Relaxed structures from a DFT study of the aqueous cleavage of the Si-N bond of Si(NH2)3-NHSiH3 (a cluster model of silicon nitride) by NH2OH (by its O); 3 further explicit waters

They can include metastable forms and fragments. Learned potentials proposed many of the starting structures.

The reactants' complex (19 H, 5 N, 4 O and 2 Si atoms, singlet), relaxed in B3LYP-D4 in a continuum of water:
30
pbc="F F F"
N -2.64 0.34 -0.181
Si -0.985 0.853 -0.129
N -0.53 2.511 0.018
N -0.347 0.361 -1.671
N -0.315 0.065 1.243
Si 0.705 0.566 2.543
O 1.693 -1.418 -1.221
N 2.704 -0.623 -0.597
O 0.092 -3.115 0.397
O 2.369 2.212 -0.483
O -2.486 -2.476 -0.504
H -3.178 0.431 0.681
H -3.21 0.669 -0.962
H -0.669 2.982 0.912
H -0.814 3.138 -0.735
H 0.151 1.068 -2.213
H -0.972 -0.152 -2.293
H -0.498 -0.942 1.251
H 2.14 0.23 2.34
H 0.596 2.033 2.721
H 0.275 -0.112 3.794
H 0.945 -0.773 -1.406
H 3.575 -0.865 -1.079
H 2.801 -0.983 0.358
H -0.803 -2.901 0.05
H 0.7 -2.551 -0.127
H 1.418 2.374 -0.293
H 2.456 1.226 -0.541
H -2.583 -1.488 -0.424
H -2.591 -2.66 -1.45

The products' complex (19 H, 5 N, 4 O and 2 Si atoms, singlet), relaxed in B3LYP-D4 in a continuum of water:
30
pbc="F F F"
N -0.619 -1.363 1.255
Si 0.612 -1.477 0.019
N 1.802 -2.384 1.385
N 1.837 -0.228 -0.096
N -1 2.155 -0.67
Si -2.492 2.693 -1.364
O -0.499 -0.695 -1.124
N -0.241 -0.97 -2.504
O 0.829 -2.863 -0.908
O 1.777 1.507 2.158
O -1.04 1.354 2.066
H -0.89 0.396 1.855
H 0.806 1.584 2.285
H 2.728 -2.599 1.002
H 1.956 -1.82 2.226
H -0.186 2.759 -0.792
H 1.742 0.418 -0.877
H -0.739 1.178 -0.878
H -3.539 1.709 -0.995
H -2.832 4.025 -0.802
H -2.492 2.82 -2.85
H 2.816 -0.498 -0.012
H 0.276 -0.165 -2.874
H 1.408 -3.277 1.694
H 0.512 -2.653 -1.813
H -1.159 -0.938 -2.956
H 1.832 0.902 1.373
H -1.578 -1.428 0.918
H -1.095 1.762 1.165
H -0.531 -1.905 2.112

An intermediate (19 H, 5 N, 4 O and 2 Si atoms, singlet), relaxed in B3LYP-D4 in a continuum of water:
30
pbc="F F F"
N 0.922 0.595 -2.018
Si 0.196 0.522 -0.067
N 0.832 2.151 0.098
N 1.28 -0.851 0.118
N -1.383 0.229 -0.741
Si -2.88 0.646 0.004
O -0.373 0.594 1.603
N -0.691 -0.631 2.268
O 3.578 1.87 0.611
O -1.514 -3.029 1.026
O 0.231 -3.047 -1.217
H 1.926 0.792 -2.061
H 0.46 1.321 -2.574
H 0.799 2.763 -0.716
H 0.488 2.667 0.906
H 1.426 -1.182 1.07
H 3.949 2.765 0.593
H 2.193 -0.774 -0.328
H -2.916 2.051 0.495
H -3.261 -0.217 1.151
H -3.94 0.502 -1.031
H -1.462 -0.013 -1.727
H -1.517 -0.415 2.834
H 0.062 -0.783 2.948
H 0.62 -2.237 -0.77
H 2.604 1.996 0.431
H -1.202 -2.163 1.401
H -0.981 -3.134 0.21
H -0.225 -2.703 -2
H 0.778 -0.288 -2.517

An intermediate (19 H, 5 N, 4 O and 2 Si atoms, singlet), relaxed in B3LYP-D4 in a continuum of water:
30
pbc="F F F"
N 0.736 -0.794 2.352
Si 0.285 0.373 1.184
N 1.801 -0.285 0.023
N 0.873 1.978 0.882
N -0.867 -0.251 -0.125
Si -1.51 -1.907 0.114
O -1.068 0.896 2.175
N -2.097 1.616 1.487
O 0.23 2.534 -1.949
O 1.471 -2.263 -2.333
O 0.048 -0.074 -2.574
H 0.257 -0.851 3.246
H 1.614 -1.302 2.354
H 1.9 0.285 -0.823
H 1.708 -1.25 -0.316
H 1.848 2.146 0.643
H 0.165 1.582 -2.25
H -1.658 0.422 -0.056
H -0.381 -2.855 0.088
H -2.432 -2.173 -1.014
H -2.239 -1.965 1.396
H 2.698 -0.232 0.514
H -1.913 2.613 1.643
H -2.954 1.41 2.006
H 0.375 2.452 -0.98
H 0.538 2.72 1.493
H 0.892 -1.444 -2.479
H 0.856 -3.01 -2.337
H -0.685 -0.2 -3.194
H -0.492 -0.169 -1.168
